Relaxed structures: MgYCuP2

Films of MgYCuP2 with (11-20) faces were cut to different thicknesses. Each has the bulk's composition, and bare surfaces. Indices refer to the conventional cell of the ordered crystal (P3m1). The in-plane lattice was held at the bulk's, and all atoms relaxed.

MgYCuP2 (P3m1), relaxed in HSE06:
{"group": "P3m1", "cell": {"a": 4.039, "c": 6.715}, "sites": [["Cu", "1c", "2/3", "1/3", 0.6713], ["Mg", "1b", "1/3", "2/3", 0.4009], ["P", "1b", "1/3", "2/3", 0.7717], ["P", "1c", "2/3", "1/3", 0.2587], ["Y", "1a", 0, 0, 0.0009]]}

MgYCuP2 (P3m1), relaxed in r2SCAN+D3(BJ):
{"group": "P3m1", "cell": {"a": 4.004, "c": 6.669}, "sites": [["Cu", "1c", "2/3", "1/3", 0.6702], ["Mg", "1b", "1/3", "2/3", 0.4008], ["P", "1b", "1/3", "2/3", 0.7694], ["P", "1c", "2/3", "1/3", 0.2618], ["Y", "1a", 0, 0, 0.0013]]}

The (11-20) surface of MgYCuP2 (P3m1), 4.0 Å film, relaxed in HSE06:
10
Lattice="6.7145 0 0 0 6.9957 0 0 0 14.9968" pbc="T T F"
P 1.501 1.238 6.381
Mg 3.983 1.025 6.472
P 4.879 5.682 6.523
Y 6.649 3.508 6.857
Cu 2.437 6.036 6.91
Y 6.649 0.011 8.14
Cu 2.437 2.538 8.087
P 4.879 2.184 8.473
Mg 3.983 4.523 8.525
P 1.501 4.736 8.615

The (11-20) surface of MgYCuP2 (P3m1), 4.0 Å film, relaxed in PBEsol:
10
Lattice="6.655 0 0 0 6.916 0 0 0 14.9968" pbc="T T F"
Mg 3.979 1.04 6.41
P 1.493 1.197 6.404
P 4.799 5.604 6.524
Y 6.572 3.456 6.852
Cu 2.433 5.993 6.967
Cu 2.433 2.535 8.029
Y 6.572 6.914 8.145
P 4.799 2.146 8.473
Mg 3.979 4.498 8.587
P 1.493 4.655 8.593

The (11-20) surface of MgYCuP2 (P3m1), 4.0 Å film, relaxed in r2SCAN:
10
Lattice="6.7452 0 0 0 6.9685 0 0 0 14.9968" pbc="T T F"
P 1.526 1.213 6.4
Mg 4.006 1.027 6.451
P 4.876 5.66 6.531
Y 6.672 3.49 6.851
Cu 2.458 6.031 6.958
Cu 2.458 2.547 8.039
Y 6.672 0.005 8.146
P 4.876 2.176 8.466
Mg 4.006 4.511 8.545
P 1.526 4.697 8.597

The (11-20) surface of MgYCuP2 (P3m1), 4.0 Å film, relaxed in r2SCAN+D3(BJ):
10
Lattice="6.6673 0 0 0 6.9347 0 0 0 14.9968" pbc="T T F"
Mg 3.971 1.031 6.43
P 1.501 1.203 6.382
P 4.814 5.63 6.526
Y 6.596 3.48 6.84
Cu 2.43 5.993 6.957
Cu 2.43 2.526 8.04
Y 6.596 0.012 8.157
P 4.814 2.162 8.471
Mg 3.971 4.498 8.567
P 1.501 4.671 8.615

The (11-20) surface of MgYCuP2 (P3m1), 8.0 Å film, relaxed in HSE06:
20
Lattice="6.7145 0 0 0 6.9957 0 0 0 18.9903" pbc="T T F"
P 1.5 1.23 6.418
P 4.875 5.705 6.432
Mg 3.967 1.041 6.489
Y 6.706 3.55 6.697
Cu 2.437 6.035 6.867
Y 6.679 6.987 8.332
P 4.982 2.307 8.404
Cu 2.186 2.33 8.453
Mg 4.042 4.632 8.529
P 1.525 4.659 8.54
Mg 4.042 1.135 10.461
P 1.525 1.161 10.45
Cu 2.186 5.828 10.537
P 4.982 5.805 10.586
Y 6.679 3.49 10.658
Cu 2.437 2.537 12.123
Y 6.706 0.052 12.293
Mg 3.967 4.539 12.501
P 4.875 2.207 12.558
P 1.5 4.727 12.572

The (11-20) surface of MgYCuP2 (P3m1), 8.0 Å film, relaxed in PBEsol:
20
Lattice="6.655 0 0 0 6.916 0 0 0 18.9903" pbc="T T F"
P 4.787 5.625 6.44
Mg 3.961 1.064 6.454
P 1.492 1.196 6.477
Y 0.005 3.52 6.714
Cu 2.423 5.992 6.961
P 4.944 2.277 8.405
Y 6.602 6.893 8.363
Cu 2.154 2.304 8.478
P 1.518 4.596 8.568
Mg 4.014 4.572 8.559
P 1.518 1.138 10.423
Mg 4.014 1.114 10.432
Cu 2.154 5.762 10.512
Y 6.602 3.435 10.627
P 4.944 5.735 10.585
Cu 2.423 2.534 12.03
Y 0.005 0.062 12.276
Mg 3.961 4.522 12.536
P 1.492 4.654 12.514
P 4.787 2.167 12.551

The (11-20) surface of MgYCuP2 (P3m1), 8.0 Å film, relaxed in r2SCAN:
20
Lattice="6.7452 0 0 0 6.9685 0 0 0 18.9903" pbc="T T F"
P 4.862 5.682 6.44
Mg 3.992 1.054 6.489
P 1.53 1.211 6.452
Y 0.004 3.544 6.694
Cu 2.459 6.027 6.928
Y 6.701 6.95 8.341
P 5.015 2.299 8.405
Cu 2.153 2.322 8.471
P 1.553 4.635 8.548
Mg 4.061 4.604 8.546
Mg 4.061 1.12 10.444
P 1.553 1.15 10.442
Cu 2.153 5.806 10.519
Y 6.701 3.466 10.649
P 5.015 5.783 10.585
Cu 2.459 2.542 12.062
Y 0.004 0.06 12.297
Mg 3.992 4.538 12.501
P 1.53 4.695 12.538
P 4.862 2.197 12.55

The (11-20) surface of MgYCuP2 (P3m1), 8.0 Å film, relaxed in r2SCAN+D3(BJ):
20
Lattice="6.6673 0 0 0 6.9347 0 0 0 18.9903" pbc="T T F"
P 1.501 1.202 6.449
P 4.799 5.647 6.43
Mg 3.956 1.052 6.456
Y 0.007 3.53 6.693
Cu 2.423 5.995 6.931
P 4.928 2.285 8.4
Y 6.616 6.92 8.351
Cu 2.182 2.307 8.466
Mg 4.017 4.591 8.544
P 1.528 4.611 8.56
P 1.528 1.144 10.43
Mg 4.017 1.124 10.447
Cu 2.182 5.774 10.525
Y 6.616 3.453 10.639
P 4.928 5.753 10.59
Cu 2.423 2.528 12.059
Y 0.007 0.063 12.297
Mg 3.956 4.519 12.534
P 1.501 4.67 12.541
P 4.799 2.18 12.56

The (11-20) surface of MgYCuP2 (P3m1), 12.0 Å film, relaxed in HSE06:
30
Lattice="6.7145 0 0 0 6.9957 0 0 0 22.9838" pbc="T T F"
P 1.5 1.231 6.407
P 4.885 5.713 6.385
Mg 3.971 1.045 6.474
Y 0.001 3.555 6.654
Cu 2.433 6.044 6.84
P 5.002 2.318 8.39
Y 6.677 6.987 8.353
Cu 2.161 2.316 8.456
Mg 4.052 4.641 8.477
P 1.534 4.659 8.507
Mg 4.012 1.155 10.436
P 1.522 1.158 10.471
Y 6.705 3.494 10.549
Cu 2.224 5.835 10.507
P 4.953 5.814 10.519
Y 6.705 6.992 12.435
Cu 2.224 2.337 12.477
P 4.953 2.316 12.465
P 1.522 4.656 12.512
Mg 4.012 4.653 12.548
Mg 4.052 1.143 14.506
P 1.534 1.161 14.477
Cu 2.161 5.813 14.528
Y 6.677 3.489 14.631
P 5.002 5.815 14.594
Cu 2.433 2.547 16.144
Y 0.001 0.057 16.33
Mg 3.971 4.543 16.509
P 4.885 2.215 16.599
P 1.5 4.729 16.577

The (11-20) surface of MgYCuP2 (P3m1), 12.0 Å film, relaxed in PBEsol:
30
Lattice="6.655 0 0 0 6.916 0 0 0 22.9838" pbc="T T F"
P 4.803 5.637 6.411
Mg 3.968 1.073 6.46
P 1.496 1.201 6.493
Y 0.019 3.528 6.694
Cu 2.425 6.005 6.959
P 4.973 2.285 8.41
Y 6.604 6.894 8.407
Cu 2.122 2.291 8.51
Mg 4.025 4.571 8.515
P 1.531 4.601 8.56
Mg 3.977 1.145 10.427
P 1.51 1.137 10.483
P 4.898 5.744 10.532
Cu 2.188 5.766 10.52
Y 6.636 3.45 10.556
Y 6.636 6.908 12.428
Cu 2.188 2.308 12.464
P 4.898 2.286 12.451
P 1.51 4.595 12.501
Mg 3.977 4.603 12.557
P 1.531 1.143 14.424
Mg 4.025 1.113 14.469
Cu 2.122 5.749 14.474
Y 6.604 3.436 14.577
P 4.973 5.743 14.574
Cu 2.425 2.547 16.025
Y 0.019 0.07 16.29
Mg 3.968 4.531 16.524
P 1.496 4.659 16.491
P 4.803 2.179 16.573

The (11-20) surface of MgYCuP2 (P3m1), 12.0 Å film, relaxed in r2SCAN:
30
Lattice="6.7452 0 0 0 6.9685 0 0 0 22.9838" pbc="T T F"
P 4.874 5.69 6.397
Mg 3.998 1.058 6.481
P 1.533 1.214 6.452
Y 0.017 3.551 6.658
Cu 2.457 6.037 6.911
P 5.041 2.308 8.394
Y 6.7 6.95 8.369
Cu 2.125 2.308 8.485
P 1.564 4.638 8.527
Mg 4.07 4.606 8.493
Mg 4.032 1.154 10.429
P 1.552 1.151 10.477
Cu 2.208 5.812 10.51
P 4.964 5.79 10.522
Y 6.733 3.479 10.552
Y 6.733 6.963 12.431
Cu 2.208 2.328 12.473
P 4.964 2.306 12.462
P 1.552 4.635 12.507
Mg 4.032 4.639 12.555
Mg 4.07 1.122 14.491
P 1.564 1.154 14.457
Cu 2.125 5.792 14.499
Y 6.7 3.466 14.615
P 5.041 5.792 14.59
Cu 2.457 2.553 16.073
Y 0.017 0.067 16.326
Mg 3.998 4.542 16.503
P 1.533 4.699 16.532
P 4.874 2.206 16.587

The (11-20) surface of MgYCuP2 (P3m1), 12.0 Å film, relaxed in r2SCAN+D3(BJ):
30
Lattice="6.6673 0 0 0 6.9347 0 0 0 22.9838" pbc="T T F"
P 4.812 5.657 6.396
Mg 3.962 1.058 6.456
P 1.506 1.207 6.459
Y 0.019 3.537 6.666
Cu 2.423 6.008 6.923
P 4.953 2.294 8.399
Y 6.617 6.921 8.387
Cu 2.153 2.295 8.493
P 1.539 4.616 8.545
Mg 4.026 4.592 8.498
Mg 3.984 1.149 10.432
P 1.523 1.142 10.478
Cu 2.214 5.781 10.521
P 4.89 5.761 10.525
Y 6.65 3.46 10.552
Y 6.65 6.927 12.432
Cu 2.214 2.314 12.463
P 4.89 2.294 12.458
P 1.523 4.61 12.506
Mg 3.984 4.617 12.552
P 1.539 1.148 14.439
Mg 4.026 1.124 14.485
Cu 2.153 5.762 14.491
Y 6.617 3.454 14.596
P 4.953 5.762 14.585
Cu 2.423 2.54 16.06
Y 0.019 0.07 16.318
Mg 3.962 4.526 16.528
P 1.506 4.675 16.525
P 4.812 2.189 16.587

The (11-20) surface of MgYCuP2 (P3m1), 16.0 Å film, relaxed in HSE06:
40
Lattice="6.7145 0 0 0 6.9957 0 0 0 26.9774" pbc="T T F"
P 1.504 1.235 6.385
P 4.889 5.716 6.354
Mg 3.975 1.047 6.451
Y 0.005 3.558 6.63
Cu 2.435 6.048 6.815
Y 6.68 6.99 8.335
Cu 2.163 2.315 8.439
P 5.004 2.321 8.37
Mg 4.057 4.648 8.448
P 1.539 4.662 8.485
Mg 4.011 1.153 10.418
P 1.52 1.158 10.458
Y 6.709 3.492 10.512
Cu 2.217 5.842 10.485
P 4.966 5.82 10.482
Cu 2.205 2.321 12.478
P 4.962 2.32 12.45
P 1.527 4.657 12.484
Mg 4.017 4.657 12.497
Y 6.697 6.991 12.455
P 1.527 1.159 14.493
Mg 4.017 1.16 14.481
Y 6.697 3.493 14.522
Cu 2.205 5.819 14.5
P 4.962 5.818 14.527
Cu 2.217 2.344 16.492
P 4.966 2.322 16.495
P 1.52 4.656 16.52
Y 6.709 6.99 16.465
Mg 4.011 4.651 16.56
P 1.539 1.164 18.493
Mg 4.057 1.15 18.529
Cu 2.163 5.813 18.539
Y 6.68 3.492 18.642
P 5.004 5.819 18.607
Cu 2.435 2.55 20.162
Y 0.005 0.06 20.348
Mg 3.975 4.545 20.526
P 4.889 2.218 20.623
P 1.504 4.733 20.592

The (11-20) surface of MgYCuP2 (P3m1), 16.0 Å film, relaxed in PBEsol:
40
Lattice="6.655 0 0 0 6.916 0 0 0 26.9774" pbc="T T F"
P 4.81 5.642 6.403
Mg 3.976 1.078 6.456
P 1.504 1.208 6.494
Y 0.027 3.534 6.693
Cu 2.43 6.011 6.957
P 4.976 2.29 8.412
Y 6.612 6.901 8.41
Cu 2.128 2.292 8.518
Mg 4.033 4.58 8.508
P 1.539 4.606 8.562
Mg 3.977 1.143 10.43
P 1.509 1.138 10.497
Y 6.642 3.448 10.544
Cu 2.176 5.773 10.526
P 4.92 5.752 10.516
Cu 2.163 2.291 12.494
P 4.908 2.286 12.457
P 1.515 4.598 12.497
Mg 3.979 4.599 12.51
Y 6.628 6.907 12.471
P 1.515 1.14 14.48
Mg 3.979 1.141 14.468
Y 6.628 3.449 14.506
Cu 2.163 5.749 14.484
P 4.908 5.744 14.521
Y 6.642 6.906 16.433
Cu 2.176 2.315 16.452
P 4.92 2.294 16.462
P 1.509 4.596 16.481
Mg 3.977 4.601 16.547
P 1.539 1.148 18.416
Mg 4.033 1.122 18.469
Cu 2.128 5.75 18.459
Y 6.612 3.443 18.567
P 4.976 5.748 18.565
Cu 2.43 2.553 20.02
Y 0.027 0.076 20.284
Mg 3.976 4.536 20.521
P 1.504 4.666 20.483
P 4.81 2.184 20.574

The (11-20) surface of MgYCuP2 (P3m1), 16.0 Å film, relaxed in r2SCAN:
40
Lattice="6.7452 0 0 0 6.9685 0 0 0 26.9774" pbc="T T F"
P 1.54 1.22 6.438
P 4.881 5.694 6.374
Mg 4.005 1.061 6.463
Y 0.023 3.555 6.641
Cu 2.46 6.042 6.894
P 5.044 2.312 8.382
Y 6.706 6.954 8.359
Cu 2.131 2.308 8.476
P 1.57 4.642 8.513
Mg 4.077 4.614 8.471
Mg 4.032 1.152 10.418
P 1.551 1.15 10.474
Y 6.738 3.477 10.524
Cu 2.195 5.819 10.5
P 4.982 5.796 10.491
Cu 2.184 2.311 12.485
P 4.976 2.309 12.452
P 1.556 4.637 12.489
Mg 4.034 4.638 12.5
Y 6.724 6.962 12.46
P 1.556 1.153 14.488
Mg 4.034 1.154 14.477
Y 6.724 3.477 14.517
Cu 2.184 5.796 14.492
P 4.976 5.793 14.525
Cu 2.195 2.334 16.477
P 4.982 2.312 16.486
P 1.551 4.635 16.504
Y 6.738 6.961 16.453
Mg 4.032 4.636 16.56
Mg 4.077 1.13 18.507
P 1.57 1.157 18.465
Cu 2.131 5.792 18.501
Y 6.706 3.47 18.619
P 5.044 5.796 18.596
Cu 2.46 2.558 20.083
Y 0.023 0.071 20.336
Mg 4.005 4.545 20.514
P 1.54 4.704 20.539
P 4.881 2.21 20.603

The (11-20) surface of MgYCuP2 (P3m1), 16.0 Å film, relaxed in r2SCAN+D3(BJ):
40
Lattice="6.6673 0 0 0 6.9347 0 0 0 26.9774" pbc="T T F"
Mg 3.968 1.062 6.448
P 4.818 5.661 6.382
P 1.512 1.213 6.455
Y 0.025 3.542 6.659
Cu 2.426 6.013 6.916
P 4.955 2.298 8.395
Y 6.623 6.926 8.386
Cu 2.159 2.296 8.495
P 1.546 4.62 8.54
Mg 4.032 4.599 8.485
Mg 3.984 1.148 10.43
P 1.522 1.143 10.484
Y 6.654 3.458 10.533
Cu 2.207 5.788 10.52
P 4.906 5.768 10.504
Cu 2.192 2.298 12.488
P 4.9 2.296 12.457
P 1.527 4.612 12.495
Mg 3.985 4.614 12.505
Y 6.642 6.926 12.466
P 1.527 1.145 14.483
Mg 3.985 1.146 14.472
Y 6.642 3.459 14.511
Cu 2.192 5.765 14.489
P 4.9 5.763 14.52
Y 6.654 6.925 16.444
Cu 2.207 2.321 16.458
P 4.906 2.3 16.474
P 1.522 4.61 16.493
Mg 3.984 4.615 16.547
P 1.546 1.153 18.437
Mg 4.032 1.132 18.493
Cu 2.159 5.764 18.483
Y 6.623 3.459 18.591
P 4.955 5.766 18.582
Cu 2.426 2.546 20.061
Y 0.025 0.075 20.318
Mg 3.968 4.529 20.53
P 1.512 4.681 20.522
P 4.818 2.193 20.595
